Relaxed structures: Im-3m Nb(110) on I-42d SiO2(110)

13 cells of Nb(110) on 4 of SiO2(110), with [2-2-1] along [1-11]; the film is strained by +3.6% and −2.4% in the plane and −1.1% along its normal. The learned potential PET-MAD placed the film on the substrate, for up to three pairs of terminations. DFT then relaxed up to 6 Å on each side of the interface, with the rest of the substrate held and the rest of the film rigid, and the same atoms of each slab alone.

The interface (Nb65O88Si44), relaxed in r2SCAN+rVV10:
197
Lattice="-10.0499 0 0 -4.4754 -10.0349 0 0 0 43.2" pbc="T T F"
O -8.774 -7.956 6.991
O -3.749 -7.956 6.991
O -9.049 -2.939 6.991
O -4.024 -2.939 6.991
Si -12.62 -7.558 7.847
Si -7.595 -7.558 7.847
Si -7.87 -2.54 7.847
Si -2.845 -2.54 7.847
O -12.03 -6.091 8.126
O -7.005 -6.091 8.126
O -7.28 -1.074 8.126
O -2.255 -1.074 8.126
O -11.791 -8.547 8.813
O -6.766 -8.547 8.813
O -7.041 -3.53 8.813
O -2.016 -3.53 8.813
Si -12.271 -5.047 9.336
Si -7.246 -5.047 9.336
Si -7.521 -0.03 9.336
Si -2.496 -0.03 9.336
O -8.75 -5.293 9.868
O -3.725 -5.293 9.868
O -9.025 -0.275 9.868
O -4 -0.275 9.868
O -11.261 -5.299 10.563
O -6.236 -5.299 10.563
O -6.51 -0.281 10.563
O -1.485 -0.281 10.563
Si -9.763 -5.018 11.09
Si -4.739 -5.018 11.09
Si -10.038 0 11.09
Si -5.013 0 11.09
O -9.312 -8.507 11.578
O -4.287 -8.507 11.578
O -9.587 -3.489 11.578
O -4.562 -3.489 11.578
O -9.45 -6.001 12.329
O -4.425 -6.001 12.329
O -9.725 -0.984 12.329
O -4.7 -0.984 12.329
Si -9.638 -7.526 12.82
Si -4.613 -7.526 12.82
Si -9.913 -2.509 12.82
Si -4.888 -2.509 12.82
O -11.15 -7.797 13.31
O -6.125 -7.797 13.31
O -6.4 -2.779 13.31
O -1.375 -2.779 13.31
O -8.638 -7.797 14.056
O -3.613 -7.797 14.056
O -8.913 -2.779 14.056
O -3.888 -2.779 14.056
Si -12.15 -7.526 14.547
Si -7.125 -7.526 14.547
Si -7.4 -2.509 14.547
Si -2.375 -2.509 14.547
O -11.963 -6.001 15.038
O -6.938 -6.001 15.038
O -7.213 -0.984 15.038
O -2.188 -0.984 15.038
O -11.825 -8.51 15.783
O -6.8 -8.51 15.783
O -7.075 -3.492 15.783
O -2.05 -3.492 15.783
Si -7.263 -5.017 16.274
Si -2.238 -5.017 16.274
Si -7.537 0 16.274
Si -2.513 0 16.274
O -8.775 -5.288 16.765
O -3.75 -5.288 16.765
O -9.05 -0.271 16.765
O -4.025 -0.271 16.765
O -11.288 -5.288 17.511
O -6.263 -5.288 17.511
O -6.538 -0.271 17.511
O -1.512 -0.271 17.511
Si -9.775 -5.017 18.002
Si -4.75 -5.017 18.002
Si -5.025 0 18.002
Si 0 0 18.002
O -9.313 -8.51 18.492
O -4.288 -8.51 18.492
O -9.588 -3.492 18.492
O -4.563 -3.492 18.492
O -9.45 -6.001 19.238
O -4.425 -6.001 19.238
O -9.725 -0.984 19.238
O -4.7 -0.984 19.238
Si -9.638 -7.526 19.729
Si -4.613 -7.526 19.729
Si -9.913 -2.509 19.729
Si -4.888 -2.509 19.729
O -11.154 -7.841 20.19
O -6.142 -7.722 20.223
O -1.353 -2.855 20.244
O -6.407 -2.747 20.2
O -3.634 -7.893 20.951
O -8.659 -7.773 20.977
O -3.875 -2.768 20.965
O -8.89 -2.718 20.973
Si -12.174 -7.556 21.404
Si -7.149 -7.491 21.462
Si -2.355 -2.568 21.48
Si -7.373 -2.441 21.454
O -12.1 -5.984 21.755
O -7.009 -5.983 22.026
O -2.056 -1.049 21.954
O -7.136 -0.93 21.977
O -6.836 -8.531 22.645
O -11.82 -8.453 22.701
O -2.096 -3.568 22.734
O -6.984 -3.426 22.673
Si -12.325 -5.137 23.11
Si -2.49 -0.028 23.127
Si -11.919 -9.98 23.225
Si -7.274 -4.914 23.206
O -3.986 -0.435 23.579
O -3.78 -5.409 23.667
O -8.806 -4.96 23.713
O -8.959 -0.268 23.717
O -11.239 -5.659 24.18
O -1.485 -0.121 24.4
O -6.294 -5.234 24.463
O -6.394 -0.128 24.46
Si -9.816 -5.311 24.945
Si -4.733 -5.4 24.995
Si -9.998 -0.257 24.977
Si -4.812 -0.334 25.009
O -8.652 -8.888 25.657
O -4.135 -8.821 25.828
O -10.384 -3.97 25.841
O -4.5 -3.898 25.8
Nb -7.201 -9.819 26.996
Nb -8.183 -6.692 26.965
Nb -4.432 -2.094 27.029
Nb -5.279 -7.467 27.068
Nb -6.348 -4.418 27.138
Nb -1.526 -2.653 27.092
Nb -7.051 -1.223 27.146
Nb -12.635 -8.115 27.223
Nb -10.009 -8.881 27.318
Nb -10.867 -5.808 27.292
Nb -3.52 -5.126 27.314
Nb -8.844 -3.48 27.261
Nb -9.836 -0.452 27.443
Nb -7.622 -8.212 29.362
Nb -5.812 -5.888 29.407
Nb -8.499 -5.126 29.428
Nb -6.656 -2.769 29.448
Nb -2.156 -1.206 29.423
Nb -4.888 -0.464 29.442
Nb -12.126 -9.733 29.499
Nb -4.882 -8.909 29.512
Nb -10.363 -7.393 29.52
Nb -3.04 -6.656 29.507
Nb -11.266 -4.264 29.471
Nb -3.969 -3.546 29.474
Nb -9.4 -2.038 29.553
Nb -7.111 -9.718 31.756
Nb -9.859 -8.946 31.756
Nb -12.607 -8.174 31.756
Nb -5.305 -7.402 31.756
Nb -8.053 -6.63 31.756
Nb -10.801 -5.859 31.756
Nb -3.499 -5.087 31.756
Nb -6.247 -4.315 31.756
Nb -8.995 -3.543 31.756
Nb -1.693 -2.771 31.756
Nb -4.441 -1.999 31.756
Nb -7.189 -1.227 31.756
Nb -9.937 -0.455 31.756
Nb -12.134 -9.719 34.075
Nb -4.832 -8.947 34.075
Nb -7.58 -8.175 34.075
Nb -10.328 -7.403 34.075
Nb -3.027 -6.631 34.075
Nb -5.774 -5.859 34.075
Nb -8.523 -5.088 34.075
Nb -11.271 -4.316 34.075
Nb -3.969 -3.544 34.075
Nb -6.717 -2.772 34.075
Nb -9.465 -2 34.075
Nb -2.163 -1.228 34.075
Nb -4.911 -0.456 34.075
Nb -7.106 -9.723 36.28
Nb -9.854 -8.951 36.28
Nb -12.602 -8.179 36.28
Nb -5.3 -7.407 36.28
Nb -8.048 -6.635 36.28
Nb -10.797 -5.863 36.28
Nb -3.495 -5.091 36.28
Nb -6.243 -4.319 36.28
Nb -8.991 -3.547 36.28
Nb -1.689 -2.775 36.28
Nb -4.437 -2.003 36.28
Nb -7.185 -1.232 36.28
Nb -9.933 -0.46 36.28

The strained slab of Im-3m Nb(110) alone (Nb65), relaxed in r2SCAN+rVV10:
65
Lattice="-10.0499 0 0 -4.4754 -10.0349 0 0 0 22.4" pbc="T T F"
Nb -7.093 -9.761 6.674
Nb -9.833 -8.984 6.677
Nb -12.586 -8.215 6.677
Nb -5.283 -7.444 6.679
Nb -8.035 -6.673 6.676
Nb -10.776 -5.899 6.675
Nb -3.476 -5.125 6.675
Nb -6.227 -4.355 6.677
Nb -8.972 -3.582 6.675
Nb -1.671 -2.812 6.676
Nb -4.418 -2.039 6.675
Nb -7.168 -1.269 6.676
Nb -9.913 -0.496 6.677
Nb -12.119 -9.752 8.884
Nb -4.816 -8.981 8.884
Nb -7.564 -8.21 8.884
Nb -10.311 -7.436 8.885
Nb -3.01 -6.665 8.884
Nb -5.757 -5.893 8.884
Nb -8.506 -5.121 8.884
Nb -11.253 -4.349 8.884
Nb -3.951 -3.578 8.883
Nb -6.7 -2.805 8.883
Nb -9.447 -2.033 8.884
Nb -2.147 -1.262 8.883
Nb -4.894 -0.489 8.884
Nb -7.095 -9.749 11.203
Nb -9.843 -8.977 11.203
Nb -12.591 -8.205 11.203
Nb -5.289 -7.433 11.203
Nb -8.037 -6.662 11.203
Nb -10.785 -5.89 11.203
Nb -3.483 -5.118 11.203
Nb -6.231 -4.346 11.203
Nb -8.979 -3.574 11.203
Nb -1.677 -2.802 11.203
Nb -4.425 -2.03 11.203
Nb -7.173 -1.258 11.203
Nb -9.921 -0.486 11.203
Nb -12.118 -9.75 13.522
Nb -4.817 -8.978 13.522
Nb -7.565 -8.206 13.522
Nb -10.313 -7.434 13.522
Nb -3.011 -6.662 13.522
Nb -5.759 -5.891 13.522
Nb -8.507 -5.119 13.522
Nb -11.255 -4.347 13.522
Nb -3.953 -3.575 13.522
Nb -6.701 -2.803 13.522
Nb -9.449 -2.031 13.522
Nb -2.147 -1.259 13.522
Nb -4.895 -0.487 13.522
Nb -7.091 -9.754 15.726
Nb -9.839 -8.982 15.726
Nb -12.587 -8.21 15.726
Nb -5.285 -7.438 15.726
Nb -8.033 -6.666 15.726
Nb -10.781 -5.894 15.726
Nb -3.479 -5.122 15.726
Nb -6.227 -4.35 15.726
Nb -8.975 -3.578 15.726
Nb -1.673 -2.806 15.726
Nb -4.421 -2.034 15.726
Nb -7.169 -1.263 15.726
Nb -9.917 -0.491 15.726
